Relaxed structures from a DFT study of Fe on W's site in free-standing monolayer 2H-WSe2

They can include metastable forms and reference structures, such as a clean host or a free molecule. Learned potentials proposed many of the starting structures, and made any amorphous part.

A slab (FeSe72W35, net moment 2 μB), relaxed in HSE06:
108
Lattice="19.7233 0 0 -9.8616 17.0809 0 0 0 19" pbc="T T F"
Se 0.001 1.942 7.848
Se 6.576 1.898 7.838
Se 9.863 1.899 7.838
Se 13.15 1.898 7.839
Se 4.932 4.745 7.838
Se 8.219 4.745 7.84
Se 11.507 4.745 7.84
Se 14.794 4.745 7.839
Se -1.647 4.779 7.828
Se 1.649 4.779 7.827
Se -3.288 7.599 7.838
Se 0.001 7.604 7.839
Se 3.291 7.599 7.838
Se 6.577 7.591 7.839
Se 9.863 7.591 7.84
Se 13.149 7.591 7.839
Se -4.924 10.432 7.838
Se -1.64 10.439 7.837
Se 1.643 10.44 7.838
Se 4.926 10.433 7.838
Se 8.219 10.438 7.839
Se 11.507 10.438 7.839
Se -6.545 13.263 7.827
Se -3.275 13.278 7.839
Se 0.002 13.282 7.837
Se 3.278 13.279 7.84
Se 6.548 13.264 7.828
Se -8.179 16.109 7.848
Se -4.897 16.118 7.826
Se -1.634 16.13 7.837
Se 1.638 16.13 7.838
Se 4.9 16.119 7.828
Se 8.179 16.109 7.848
Se 3.276 1.891 7.852
Se 16.449 1.891 7.854
Se 9.863 13.299 7.853
Fe 0 -0.001 9.498
W 9.863 0.002 9.501
W 4.933 2.847 9.499
W 8.22 2.846 9.5
W 11.506 2.846 9.501
W 14.792 2.848 9.501
W -1.641 2.908 9.499
W 1.644 2.908 9.499
W -3.288 5.705 9.501
W 0.001 5.709 9.501
W 3.292 5.705 9.501
W 6.575 5.694 9.501
W 9.863 5.694 9.501
W 13.151 5.695 9.501
W -4.931 8.54 9.501
W -1.643 8.547 9.502
W 1.646 8.547 9.502
W 4.933 8.54 9.502
W 8.219 8.54 9.501
W 11.508 8.54 9.501
W -6.564 11.379 9.501
W -3.281 11.383 9.501
W 0.001 11.387 9.502
W 3.284 11.383 9.502
W 6.567 11.378 9.501
W 9.863 11.386 9.501
W -8.163 14.204 9.499
W -4.916 14.226 9.5
W -1.635 14.232 9.501
W 1.639 14.232 9.502
W 4.919 14.227 9.501
W 8.166 14.204 9.5
W -6.52 17.049 9.499
W 6.523 17.049 9.5
W -3.274 17.077 9.5
W 3.277 17.078 9.501
Se 0.002 1.942 11.15
Se 3.276 1.89 11.145
Se 16.45 1.89 11.146
Se 9.863 13.3 11.146
Se -8.177 16.109 11.15
Se 6.576 1.897 11.161
Se 9.863 1.9 11.163
Se 13.15 1.898 11.163
Se 4.932 4.744 11.162
Se 8.219 4.744 11.162
Se 11.507 4.745 11.162
Se 14.794 4.745 11.163
Se -1.646 4.777 11.173
Se 1.649 4.778 11.173
Se -3.288 7.598 11.164
Se 0.002 7.603 11.164
Se 3.291 7.598 11.164
Se 6.577 7.59 11.164
Se 9.863 7.591 11.162
Se 13.149 7.591 11.164
Se -4.924 10.433 11.164
Se -1.64 10.439 11.166
Se 1.643 10.439 11.166
Se 4.927 10.433 11.165
Se 8.219 10.438 11.163
Se 11.507 10.438 11.163
Se -6.546 13.265 11.173
Se -3.276 13.28 11.163
Se 0.001 13.283 11.166
Se 3.278 13.279 11.164
Se 6.549 13.264 11.173
Se -4.898 16.119 11.172
Se -1.635 16.13 11.164
Se 1.637 16.131 11.164
Se 4.901 16.119 11.174
Se 8.18 16.109 11.151

A slab (FeSe72W35, charge -1, net moment 3 μB), relaxed in r2SCAN+rVV10:
108
Lattice="19.7951 0 0 -9.8975 17.143 0 0 0 19" pbc="T T F"
Se 6.589 1.901 7.836
Se 9.897 1.903 7.834
Se 13.206 1.901 7.835
Se 0.001 1.996 7.826
Se -1.654 4.809 7.827
Se 1.654 4.809 7.826
Se 4.942 4.757 7.835
Se 8.245 4.757 7.837
Se 11.55 4.757 7.836
Se 14.853 4.758 7.834
Se -3.301 7.634 7.833
Se 0 7.643 7.832
Se 3.302 7.634 7.833
Se 6.596 7.614 7.835
Se 9.897 7.612 7.834
Se 13.199 7.614 7.835
Se -4.947 10.476 7.831
Se -1.649 10.485 7.833
Se 1.65 10.485 7.833
Se 4.948 10.477 7.831
Se 8.245 10.466 7.836
Se 11.551 10.465 7.836
Se -6.595 13.323 7.831
Se -3.298 13.331 7.835
Se 0 13.336 7.831
Se 3.298 13.332 7.834
Se 6.596 13.324 7.831
Se 9.899 13.307 7.823
Se -4.936 16.179 7.825
Se -1.648 16.189 7.835
Se 1.648 16.189 7.834
Se 4.937 16.179 7.825
Se 3.268 1.889 7.856
Se 16.527 1.889 7.855
Se -8.253 16.176 7.857
Se 8.256 16.177 7.859
W 9.898 -0.001 9.499
Fe 0.001 0.11 9.5
W -1.633 2.929 9.5
W 1.633 2.929 9.5
W 4.939 2.853 9.5
W 8.245 2.851 9.499
W 11.55 2.851 9.499
W 14.856 2.854 9.499
W -3.304 5.735 9.499
W 0 5.748 9.5
W 3.304 5.735 9.5
W 6.592 5.71 9.499
W 9.897 5.709 9.499
W 13.202 5.709 9.499
W -4.949 8.576 9.499
W -1.65 8.586 9.499
W 1.65 8.586 9.499
W 4.95 8.577 9.499
W 8.247 8.562 9.499
W 11.548 8.561 9.499
W -6.589 11.421 9.499
W -3.299 11.428 9.499
W 0 11.436 9.499
W 3.299 11.428 9.499
W 6.589 11.422 9.499
W 9.898 11.416 9.499
W 8.261 14.23 9.498
W 11.536 14.23 9.498
W -4.944 14.283 9.499
W -1.647 14.283 9.499
W 1.648 14.284 9.499
W 4.945 14.283 9.499
W -6.58 17.092 9.499
W -3.298 17.138 9.499
W 3.298 17.138 9.499
W 6.581 17.092 9.499
Se 3.269 1.889 11.143
Se 16.526 1.889 11.144
Se -8.257 16.179 11.136
Se 8.259 16.179 11.135
Se 6.589 1.901 11.163
Se 9.898 1.902 11.163
Se 13.206 1.901 11.162
Se 0 2 11.177
Se -1.654 4.81 11.173
Se 1.654 4.81 11.173
Se 4.942 4.758 11.164
Se 8.245 4.757 11.162
Se 11.55 4.757 11.161
Se 14.852 4.758 11.164
Se -3.302 7.634 11.165
Se 0 7.644 11.167
Se 3.302 7.635 11.166
Se 6.596 7.614 11.163
Se 9.898 7.612 11.164
Se 13.199 7.614 11.163
Se -4.947 10.476 11.167
Se -1.649 10.486 11.165
Se 1.65 10.486 11.165
Se 4.948 10.477 11.167
Se 8.245 10.466 11.162
Se 11.551 10.466 11.162
Se -6.596 13.323 11.167
Se -3.297 13.331 11.163
Se 0.001 13.336 11.166
Se 3.298 13.332 11.163
Se 6.597 13.324 11.166
Se 9.898 13.308 11.174
Se -4.936 16.179 11.173
Se -1.648 16.189 11.163
Se 1.648 16.189 11.163
Se 4.936 16.179 11.173

A slab (FeSe72W35, charge -1, net moment 3 μB), relaxed in r2SCAN+rVV10:
108
Lattice="19.7951 0 0 -9.8975 17.143 0 0 0 19" pbc="T T F"
Se 6.592 1.9 7.836
Se 9.895 1.902 7.835
Se 13.193 1.902 7.838
Se 16.483 1.906 7.828
Se -1.649 4.776 7.823
Se 1.645 4.784 7.82
Se 4.942 4.757 7.836
Se 8.244 4.759 7.838
Se 11.545 4.76 7.836
Se 14.845 4.765 7.837
Se -3.3 7.622 7.834
Se -0.002 7.627 7.836
Se 3.299 7.623 7.837
Se 6.595 7.617 7.835
Se 9.896 7.617 7.836
Se 13.197 7.618 7.836
Se -4.946 10.473 7.834
Se -1.647 10.477 7.834
Se 1.651 10.479 7.833
Se 4.949 10.478 7.834
Se 8.244 10.473 7.838
Se 11.55 10.473 7.837
Se -6.585 13.326 7.823
Se -3.293 13.327 7.836
Se 0.004 13.332 7.833
Se 3.303 13.335 7.838
Se 6.601 13.337 7.829
Se 9.893 13.32 7.827
Se -4.931 16.174 7.819
Se -1.646 16.187 7.837
Se 1.652 16.188 7.834
Se 4.953 16.19 7.829
Se -0.008 1.896 7.885
Se 3.278 1.891 7.854
Se -8.259 16.188 7.885
Se 8.298 16.218 7.889
W 16.47 0.021 9.499
Fe 0.212 0.123 9.5
W 1.629 2.914 9.5
W 4.943 2.853 9.5
W 8.243 2.851 9.5
W 11.542 2.856 9.5
W 14.843 2.859 9.5
W 18.092 2.893 9.5
W -3.294 5.721 9.5
W 0.001 5.722 9.5
W 3.293 5.717 9.5
W 6.591 5.712 9.5
W 9.896 5.713 9.5
W 13.195 5.715 9.5
W -4.947 8.572 9.5
W -1.652 8.575 9.5
W 1.649 8.578 9.5
W 4.949 8.574 9.5
W 8.245 8.566 9.5
W 11.547 8.568 9.5
W -6.589 11.429 9.5
W -3.297 11.423 9.5
W 0.002 11.429 9.5
W 3.299 11.427 9.5
W 6.591 11.432 9.499
W 9.898 11.424 9.499
W 11.552 14.22 9.499
W -4.94 14.282 9.5
W -1.644 14.281 9.5
W 1.649 14.285 9.5
W 4.955 14.289 9.499
W 8.255 14.25 9.499
W -6.558 17.094 9.5
W -3.3 17.136 9.5
W 0.002 17.141 9.5
W 3.299 17.134 9.499
Se -0.008 1.896 11.116
Se 3.277 1.891 11.146
Se -8.26 16.187 11.114
Se 8.298 16.218 11.11
Se 6.592 1.9 11.164
Se 9.895 1.902 11.165
Se 13.193 1.902 11.161
Se 16.483 1.906 11.171
Se -1.649 4.776 11.176
Se 1.644 4.785 11.18
Se 4.942 4.757 11.164
Se 8.244 4.759 11.162
Se 11.545 4.76 11.164
Se 14.845 4.765 11.162
Se -3.3 7.622 11.166
Se -0.002 7.627 11.164
Se 3.299 7.623 11.163
Se 6.595 7.617 11.164
Se 9.896 7.617 11.164
Se 13.197 7.618 11.164
Se -4.946 10.473 11.166
Se -1.647 10.477 11.165
Se 1.651 10.479 11.166
Se 4.949 10.478 11.165
Se 8.244 10.473 11.161
Se 11.55 10.473 11.162
Se -6.585 13.326 11.176
Se -3.293 13.327 11.163
Se 0.004 13.332 11.166
Se 3.303 13.335 11.161
Se 6.601 13.337 11.17
Se 9.893 13.32 11.171
Se -4.931 16.173 11.181
Se -1.646 16.187 11.163
Se 1.652 16.188 11.165
Se 4.953 16.19 11.17

A slab (FeSe72W35, charge -1, net moment 5 μB), relaxed in r2SCAN+rVV10:
108
Lattice="19.7951 0 0 -9.8975 17.143 0 0 0 19" pbc="T T F"
Se 6.589 1.898 7.835
Se 9.892 1.902 7.834
Se 13.193 1.903 7.835
Se -1.658 4.818 7.807
Se 1.647 4.795 7.826
Se 4.939 4.751 7.838
Se 8.241 4.756 7.837
Se 11.544 4.758 7.837
Se 14.845 4.765 7.835
Se -3.302 7.632 7.833
Se 0.002 7.636 7.835
Se 3.302 7.627 7.833
Se 6.595 7.613 7.836
Se 9.895 7.613 7.835
Se 13.196 7.616 7.834
Se -4.94 10.469 7.83
Se -1.643 10.479 7.832
Se 1.653 10.48 7.832
Se 4.95 10.476 7.832
Se 8.246 10.47 7.838
Se 11.552 10.465 7.836
Se -6.575 13.305 7.831
Se -3.286 13.322 7.833
Se 0.006 13.33 7.832
Se 3.302 13.329 7.836
Se 6.604 13.332 7.837
Se 9.905 13.315 7.827
Se -8.187 16.131 7.82
Se -4.917 16.17 7.829
Se -1.641 16.183 7.834
Se 1.648 16.187 7.835
Se 4.926 16.177 7.815
Se 3.264 1.881 7.857
Se 16.503 1.9 7.857
Se -0.024 1.953 7.868
Se 8.257 16.204 7.878
W 4.937 2.844 9.5
W 8.241 2.85 9.5
W 1.627 2.918 9.501
W 11.542 2.852 9.499
W 14.838 2.861 9.5
W -1.681 2.972 9.5
W -3.301 5.735 9.5
W -0.007 5.734 9.5
W 3.297 5.727 9.5
W 6.59 5.708 9.5
W 9.893 5.71 9.5
W 13.196 5.714 9.499
W -4.949 8.573 9.499
W -1.65 8.581 9.499
W 1.654 8.581 9.5
W 4.949 8.573 9.5
W 8.245 8.563 9.5
W 11.546 8.562 9.5
W -6.581 11.409 9.5
W -3.291 11.421 9.499
W 0.005 11.43 9.499
W 3.302 11.424 9.5
W 6.591 11.424 9.5
W 9.902 11.419 9.5
W 8.268 14.247 9.5
W 11.564 14.218 9.501
W -4.928 14.27 9.5
W -1.64 14.278 9.499
W 1.65 14.281 9.499
W 4.945 14.289 9.5
Fe -9.712 17.112 9.501
W -6.568 17.079 9.501
W -3.285 17.135 9.5
W 0 17.14 9.499
W 3.296 17.137 9.5
W 6.533 17.109 9.5
Se 3.264 1.881 11.144
Se 16.503 1.9 11.144
Se -0.025 1.955 11.135
Se 8.257 16.203 11.124
Se 6.589 1.898 11.165
Se 9.893 1.901 11.165
Se 13.193 1.903 11.164
Se -1.659 4.819 11.193
Se 1.647 4.795 11.174
Se 4.939 4.752 11.162
Se 8.242 4.756 11.162
Se 11.544 4.758 11.162
Se 14.844 4.765 11.164
Se -3.302 7.632 11.166
Se 0.002 7.636 11.164
Se 3.301 7.627 11.166
Se 6.595 7.613 11.164
Se 9.895 7.613 11.164
Se 13.196 7.616 11.164
Se -4.939 10.468 11.169
Se -1.643 10.479 11.167
Se 1.653 10.48 11.166
Se 4.95 10.476 11.167
Se 8.246 10.469 11.162
Se 11.552 10.465 11.164
Se -6.575 13.304 11.17
Se -3.285 13.322 11.166
Se 0.006 13.33 11.167
Se 3.301 13.329 11.163
Se 6.603 13.332 11.163
Se 9.904 13.315 11.174
Se -8.186 16.13 11.182
Se -4.917 16.17 11.172
Se -1.641 16.183 11.165
Se 1.648 16.187 11.163
Se 4.925 16.177 11.185

A slab (FeSe72W35, charge -1, net moment 3 μB), relaxed in HSE06:
108
Lattice="19.7233 0 0 -9.8616 17.0809 0 0 0 19" pbc="T T F"
Se 6.567 1.895 7.84
Se 9.862 1.896 7.839
Se 13.156 1.895 7.84
Se 0 1.994 7.837
Se 4.925 4.741 7.839
Se 8.216 4.74 7.841
Se 11.508 4.74 7.841
Se 14.798 4.741 7.839
Se -1.648 4.799 7.826
Se 1.649 4.799 7.826
Se -3.29 7.608 7.837
Se 0 7.618 7.836
Se 3.291 7.608 7.837
Se 6.573 7.586 7.839
Se 9.862 7.584 7.838
Se 13.151 7.586 7.839
Se -4.929 10.438 7.835
Se -1.643 10.447 7.837
Se 1.643 10.447 7.837
Se 4.929 10.438 7.835
Se 8.214 10.426 7.841
Se 11.51 10.426 7.841
Se -6.571 13.273 7.837
Se -3.285 13.282 7.839
Se 0 13.287 7.836
Se 3.285 13.282 7.839
Se 6.571 13.273 7.837
Se 9.862 13.255 7.828
Se -4.911 16.117 7.826
Se -1.641 16.13 7.839
Se 1.641 16.13 7.839
Se 4.911 16.117 7.826
Se 3.259 1.882 7.863
Se 16.465 1.882 7.863
Se -8.212 16.112 7.86
Se 8.213 16.113 7.861
W 9.862 -0.001 9.5
Fe 0.001 0.072 9.5
W 4.925 2.844 9.5
W 8.216 2.841 9.5
W 11.508 2.841 9.5
W 14.799 2.844 9.5
W -1.635 2.935 9.5
W 1.635 2.935 9.5
W -3.291 5.716 9.5
W 0 5.729 9.5
W 3.291 5.716 9.5
W 6.569 5.689 9.5
W 9.862 5.688 9.5
W 13.154 5.689 9.5
W -4.932 8.546 9.5
W 4.932 8.546 9.5
W 8.217 8.529 9.5
W 11.507 8.529 9.5
W -1.645 8.556 9.5
W 1.645 8.556 9.5
W -6.563 11.378 9.5
W -3.287 11.385 9.5
W 0 11.394 9.5
W 3.287 11.385 9.5
W 6.563 11.378 9.5
W 9.862 11.371 9.5
W -4.923 14.232 9.5
W -1.64 14.231 9.5
W 1.641 14.231 9.5
W 4.924 14.232 9.5
W 8.231 14.172 9.5
W 11.492 14.172 9.501
W -6.541 17.025 9.5
W 6.541 17.026 9.5
W -3.284 17.075 9.5
W 3.284 17.075 9.5
Se 3.259 1.882 11.138
Se 16.465 1.882 11.138
Se -8.212 16.112 11.141
Se 8.213 16.113 11.139
Se 6.567 1.895 11.16
Se 9.862 1.896 11.161
Se 13.156 1.895 11.16
Se 0 1.994 11.163
Se 4.925 4.741 11.161
Se 8.216 4.74 11.159
Se 11.508 4.74 11.159
Se 14.798 4.741 11.161
Se -1.648 4.799 11.174
Se 1.649 4.799 11.174
Se -3.29 7.608 11.163
Se 0 7.618 11.163
Se 3.29 7.608 11.163
Se 6.573 7.586 11.161
Se 9.862 7.584 11.162
Se 13.151 7.586 11.161
Se -4.929 10.438 11.165
Se -1.643 10.447 11.163
Se 1.643 10.447 11.163
Se 4.929 10.438 11.165
Se 8.214 10.426 11.16
Se 11.51 10.426 11.16
Se -6.571 13.273 11.164
Se -3.285 13.281 11.161
Se 0 13.287 11.164
Se 3.285 13.281 11.161
Se 6.571 13.273 11.164
Se 9.862 13.255 11.173
Se -4.91 16.117 11.174
Se -1.64 16.129 11.161
Se 1.641 16.13 11.161
Se 4.911 16.117 11.174

A slab (FeSe72W35, charge -1, net moment 3 μB), relaxed in HSE06:
108
Lattice="19.7233 0 0 -9.8616 17.0809 0 0 0 19" pbc="T T F"
Se 6.571 1.895 7.84
Se 9.86 1.897 7.839
Se 13.145 1.897 7.841
Se 16.424 1.898 7.834
Se 4.927 4.743 7.84
Se 8.216 4.743 7.842
Se 11.504 4.744 7.839
Se 14.792 4.749 7.841
Se -1.642 4.762 7.828
Se 1.641 4.781 7.818
Se -3.287 7.596 7.837
Se -0.002 7.603 7.839
Se 3.288 7.599 7.84
Se 6.573 7.591 7.839
Se 9.861 7.591 7.839
Se 13.149 7.592 7.839
Se -4.927 10.436 7.837
Se -1.64 10.44 7.838
Se 1.645 10.442 7.837
Se 4.93 10.44 7.837
Se 8.215 10.435 7.841
Se 11.509 10.435 7.841
Se -6.559 13.277 7.828
Se -3.278 13.278 7.839
Se 0.004 13.284 7.837
Se 3.289 13.286 7.841
Se 6.572 13.283 7.834
Se 9.855 13.273 7.834
Se -4.901 16.112 7.818
Se -1.637 16.129 7.84
Se 1.645 16.13 7.837
Se 4.929 16.131 7.834
Se 0 1.906 7.886
Se 3.267 1.886 7.862
Se -8.212 16.128 7.886
Se 8.24 16.144 7.877
W 9.865 -0.001 9.5
W 16.406 0.016 9.5
Fe 0.141 0.08 9.5
W 4.93 2.846 9.5
W 8.215 2.842 9.5
W 11.5 2.847 9.5
W 14.788 2.85 9.5
W 1.63 2.926 9.5
W 18.029 2.886 9.5
W -3.283 5.703 9.5
W 0.004 5.707 9.5
W 3.284 5.7 9.5
W 6.569 5.693 9.5
W 9.861 5.693 9.5
W 13.148 5.695 9.5
W -4.929 8.541 9.5
W -1.646 8.546 9.5
W 1.643 8.549 9.5
W 4.932 8.544 9.5
W 8.216 8.535 9.5
W 11.506 8.538 9.5
W -6.564 11.386 9.5
W -3.284 11.382 9.5
W 0.003 11.389 9.5
W 3.286 11.386 9.5
W 6.565 11.387 9.5
W 9.862 11.382 9.5
W -4.917 14.231 9.5
W -1.637 14.229 9.5
W 1.642 14.233 9.5
W 4.932 14.235 9.5
W 8.217 14.199 9.5
W 11.513 14.17 9.5
W -6.513 17.029 9.5
W -3.283 17.074 9.5
W 3.283 17.073 9.5
Se 0 1.905 11.113
Se 3.267 1.886 11.138
Se -8.213 16.128 11.113
Se 8.239 16.144 11.122
Se 6.571 1.895 11.161
Se 9.86 1.896 11.162
Se 13.145 1.896 11.159
Se 16.424 1.897 11.166
Se 4.927 4.743 11.161
Se 8.216 4.743 11.159
Se 11.505 4.744 11.161
Se 14.792 4.749 11.159
Se -1.643 4.762 11.172
Se 1.641 4.78 11.182
Se -3.287 7.596 11.163
Se -0.002 7.603 11.161
Se 3.288 7.599 11.16
Se 6.573 7.591 11.162
Se 9.861 7.591 11.161
Se 13.149 7.592 11.161
Se -4.927 10.436 11.163
Se -1.64 10.44 11.162
Se 1.645 10.442 11.163
Se 4.93 10.44 11.163
Se 8.215 10.435 11.159
Se 11.509 10.436 11.159
Se -6.559 13.277 11.172
Se -3.278 13.278 11.161
Se 0.004 13.284 11.163
Se 3.289 13.286 11.159
Se 6.572 13.283 11.166
Se 9.855 13.273 11.166
Se -4.902 16.112 11.182
Se -1.637 16.129 11.16
Se 1.645 16.13 11.163
Se 4.929 16.131 11.166

A slab (FeSe72W35, charge -1, net moment 5 μB), relaxed in HSE06:
108
Lattice="19.7233 0 0 -9.8616 17.0809 0 0 0 19" pbc="T T F"
Se 6.566 1.893 7.839
Se 9.857 1.896 7.838
Se 13.144 1.897 7.839
Se 4.922 4.737 7.841
Se 8.212 4.74 7.841
Se 11.502 4.743 7.841
Se 14.791 4.75 7.839
Se -1.653 4.807 7.81
Se 1.643 4.787 7.826
Se -3.291 7.608 7.837
Se 0.002 7.612 7.839
Se 3.29 7.603 7.837
Se 6.571 7.587 7.839
Se 9.859 7.586 7.839
Se 13.148 7.59 7.839
Se -4.922 10.432 7.834
Se -1.638 10.443 7.836
Se 1.646 10.444 7.836
Se 4.931 10.439 7.835
Se 8.215 10.431 7.842
Se 11.51 10.428 7.841
Se -6.552 13.257 7.835
Se -3.274 13.275 7.837
Se 0.005 13.283 7.836
Se 3.288 13.281 7.84
Se 6.577 13.282 7.841
Se 9.867 13.265 7.83
Se -8.153 16.074 7.827
Se -4.894 16.111 7.829
Se -1.634 16.126 7.838
Se 1.639 16.129 7.839
Se 4.9 16.117 7.817
Se 3.254 1.877 7.863
Se 16.442 1.892 7.863
Se -0.022 1.957 7.871
Se 8.209 16.137 7.874
W 9.862 -0.001 9.5
W 4.921 2.837 9.5
W 8.212 2.841 9.5
W 11.499 2.843 9.5
W 1.627 2.925 9.5
W 14.782 2.852 9.5
W -1.676 2.969 9.5
W -3.289 5.717 9.5
W -0.005 5.718 9.5
W 3.285 5.71 9.5
W 6.566 5.689 9.5
W 9.857 5.69 9.5
W 13.148 5.695 9.5
W -4.932 8.544 9.5
W 4.932 8.545 9.5
W 8.215 8.532 9.5
W 11.504 8.532 9.5
W -1.644 8.553 9.5
W 1.648 8.553 9.5
W -6.556 11.369 9.5
W -3.28 11.381 9.5
W 0.004 11.39 9.5
W 3.289 11.384 9.5
W 6.565 11.382 9.5
W 9.865 11.377 9.5
W -4.91 14.221 9.5
W -1.634 14.227 9.5
W 1.642 14.23 9.5
W 4.924 14.238 9.5
W 8.235 14.19 9.5
W 11.519 14.162 9.5
Fe -9.715 17.042 9.501
W -6.528 17.018 9.5
W 6.5 17.044 9.5
W -3.273 17.074 9.5
W 3.281 17.075 9.5
Se 3.254 1.877 11.138
Se 16.442 1.892 11.137
Se -0.022 1.958 11.129
Se 8.209 16.137 11.126
Se 6.566 1.893 11.161
Se 9.857 1.896 11.162
Se 13.144 1.897 11.161
Se 4.922 4.738 11.159
Se 8.212 4.74 11.159
Se 11.502 4.743 11.159
Se 14.791 4.75 11.161
Se -1.653 4.807 11.19
Se 1.643 4.787 11.174
Se -3.291 7.607 11.163
Se 0.002 7.612 11.161
Se 3.29 7.603 11.163
Se 6.571 7.587 11.161
Se 9.859 7.586 11.162
Se 13.148 7.59 11.162
Se -4.922 10.432 11.166
Se -1.638 10.443 11.164
Se 1.646 10.444 11.164
Se 4.931 10.439 11.165
Se 8.215 10.431 11.158
Se 11.51 10.428 11.16
Se -6.552 13.257 11.166
Se -3.274 13.275 11.163
Se 0.005 13.283 11.165
Se 3.288 13.281 11.16
Se 6.577 13.282 11.16
Se 9.867 13.265 11.17
Se -8.152 16.074 11.173
Se -4.894 16.111 11.172
Se -1.634 16.126 11.162
Se 1.64 16.129 11.161
Se 4.9 16.117 11.184

A slab (FeSe72W35, charge -2, net moment 4 μB), relaxed in r2SCAN+rVV10:
108
Lattice="19.7951 0 0 -9.8975 17.143 0 0 0 19" pbc="T T F"
Se 3.308 1.912 7.834
Se 6.603 1.903 7.839
Se 9.906 1.901 7.836
Se 13.215 1.896 7.837
Se 0.025 1.961 7.844
Se 14.863 4.75 7.837
Se -1.643 4.798 7.824
Se 1.66 4.796 7.824
Se 4.952 4.769 7.837
Se 8.254 4.759 7.837
Se 11.558 4.755 7.839
Se -3.298 7.629 7.836
Se 0.002 7.636 7.834
Se 3.3 7.631 7.831
Se 6.6 7.618 7.837
Se 9.903 7.615 7.837
Se 13.204 7.614 7.836
Se -4.95 10.481 7.834
Se -1.653 10.483 7.833
Se 1.642 10.481 7.834
Se 4.939 10.47 7.831
Se 8.244 10.47 7.837
Se 11.55 10.473 7.839
Se -6.602 13.337 7.83
Se -3.305 13.337 7.838
Se -0.008 13.333 7.833
Se 3.286 13.323 7.835
Se 6.574 13.307 7.825
Se 9.896 13.322 7.834
Se 8.211 16.14 7.843
Se -4.954 16.192 7.83
Se -1.654 16.189 7.834
Se 1.641 16.184 7.836
Se 4.921 16.166 7.824
Se 16.548 1.874 7.866
Se -8.277 16.207 7.868
W 3.329 0.021 9.5
Fe 19.711 0.048 9.5
W 11.56 2.847 9.5
W 14.867 2.845 9.5
W -1.6 2.925 9.5
W 1.7 2.917 9.5
W 4.954 2.863 9.499
W 8.258 2.854 9.5
W -3.293 5.728 9.5
W 0.004 5.738 9.5
W 3.3 5.739 9.499
W 6.604 5.715 9.499
W 9.905 5.71 9.499
W 13.212 5.708 9.5
W -4.947 8.576 9.5
W -1.648 8.584 9.5
W 1.651 8.582 9.499
W 4.946 8.573 9.5
W 8.25 8.566 9.5
W 11.554 8.564 9.5
W -6.591 11.433 9.5
W -3.3 11.43 9.5
W -0.006 11.432 9.5
W 3.291 11.422 9.5
W 6.578 11.415 9.5
W 9.895 11.421 9.5
W 8.221 14.212 9.5
W 11.544 14.249 9.5
W -4.955 14.289 9.5
W -1.651 14.286 9.5
W 1.639 14.278 9.5
W 4.93 14.27 9.5
W -3.3 17.134 9.5
W -0.003 17.139 9.5
W 3.291 17.131 9.5
W 6.564 17.066 9.5
Se 16.548 1.875 11.135
Se -8.276 16.207 11.132
Se 3.308 1.912 11.165
Se 6.603 1.904 11.16
Se 9.905 1.901 11.163
Se 13.215 1.896 11.163
Se 0.025 1.961 11.156
Se -1.643 4.798 11.176
Se 1.66 4.796 11.175
Se 4.952 4.769 11.162
Se 8.254 4.759 11.162
Se 11.558 4.755 11.16
Se 14.863 4.75 11.162
Se -3.298 7.629 11.164
Se 0.002 7.636 11.165
Se 3.3 7.631 11.168
Se 6.6 7.618 11.162
Se 9.903 7.615 11.162
Se 13.204 7.614 11.163
Se -4.95 10.48 11.165
Se -1.653 10.483 11.166
Se 1.642 10.48 11.166
Se 4.939 10.47 11.168
Se 8.243 10.47 11.162
Se 11.55 10.472 11.161
Se -6.602 13.337 11.171
Se -3.305 13.337 11.162
Se -0.008 13.333 11.167
Se 3.286 13.323 11.165
Se 6.574 13.307 11.175
Se 9.895 13.322 11.166
Se 8.212 16.141 11.156
Se -4.954 16.192 11.17
Se -1.654 16.189 11.165
Se 1.641 16.184 11.164
Se 4.921 16.166 11.176
